Relaxed structures from a DFT study of the aqueous cleavage of the Si-Si bond of Si(SiH3)3-SiH3 (a cluster model of silicon) by water; 3 further explicit waters

They can include metastable forms and fragments. Learned potentials proposed many of the starting structures.

The reactants' complex (20 H, 4 O and 5 Si atoms, singlet), relaxed in B3LYP-D4 in a continuum of water:
29
pbc="F F F"
Si 3.926 -0.441 -1.293
Si 1.606 -0.479 -0.95
Si 1.195 -0.084 1.326
Si 0.633 1.095 -2.392
Si 0.8 -2.611 -1.498
O -2.664 -0.249 -0.278
O -1.43 2.113 0.386
O -2.123 1.785 3.011
O -3.137 -0.697 2.393
H 4.485 0.894 -0.949
H 4.596 -1.461 -0.442
H 4.248 -0.729 -2.716
H 2.105 -0.951 2.122
H -0.202 -0.419 1.694
H 1.47 1.331 1.685
H -0.838 0.924 -2.485
H 0.937 2.482 -1.953
H 1.207 0.904 -3.752
H 1.427 -3.652 -0.64
H 1.085 -2.938 -2.921
H -0.674 -2.663 -1.294
H -1.845 1.284 0.043
H -2.07 -0.939 -0.61
H -1.831 1.995 2.088
H -1.854 2.831 -0.107
H -1.304 1.726 3.527
H -2.807 0.181 2.712
H -4.075 -0.721 2.636
H -2.867 -0.509 0.655

The products' complex (20 H, 4 O and 5 Si atoms, singlet), relaxed in B3LYP-D4 in a continuum of water:
29
pbc="F F F"
Si -0.968 1.068 -2.34
Si -0.002 -0.59 -0.972
Si 2.221 -0.922 -1.676
Si -1.226 -2.582 -1.176
Si 2.068 -1.694 2.434
O -1.57 3.348 0.994
O -0.107 -0.13 0.635
O 0.935 2.261 1.124
O -2.612 0.825 1.379
H -0.906 0.655 -3.769
H -0.247 2.361 -2.194
H -2.393 1.29 -1.976
H 2.841 -2.119 -1.05
H 2.221 -1.114 -3.152
H 3.06 0.264 -1.357
H -0.635 -3.667 -0.348
H -1.224 -3.016 -2.599
H -2.635 -2.375 -0.745
H 1.372 -2.684 1.579
H 1.107 -1.045 3.357
H 3.102 -2.398 3.236
H -2.05 2.488 1.083
H -1.778 3.663 0.101
H 0.348 0.728 0.875
H -1.772 0.368 1.143
H 2.735 -0.673 1.593
H 0.077 2.758 1.098
H 1.285 2.394 2.018
H -3.249 0.537 0.707

An intermediate (20 H, 4 O and 5 Si atoms, singlet), relaxed in B3LYP-D4 in a continuum of water:
29
pbc="F F F"
Si -0.951 -2.978 -1.069
Si -0.748 -1.136 0.368
Si -1.67 -1.672 2.469
Si -1.907 0.72 -0.501
Si 1.159 1.476 2.709
O 0.898 -0.793 0.502
O 0.789 -0.071 -3.61
O 1.582 2.84 -0.694
O 2.069 0.421 -1.422
H -0.306 -4.184 -0.483
H -0.316 -2.704 -2.386
H -2.392 -3.273 -1.293
H -2.042 -0.463 3.247
H -0.712 -2.479 3.271
H -2.904 -2.482 2.262
H -3.363 0.415 -0.57
H -1.719 1.909 0.371
H -1.442 1.07 -1.87
H 2.282 1.671 3.716
H 1.276 2.843 2.026
H -0.016 1.815 3.609
H 1.075 -0.104 1.277
H 1.625 -0.127 -0.672
H -0.068 0.387 -3.581
H 0.56 -1.014 -3.649
H 2.31 3.464 -0.846
H 1.464 2.818 0.278
H 1.56 0.228 -2.288
H 1.91 1.403 -1.172
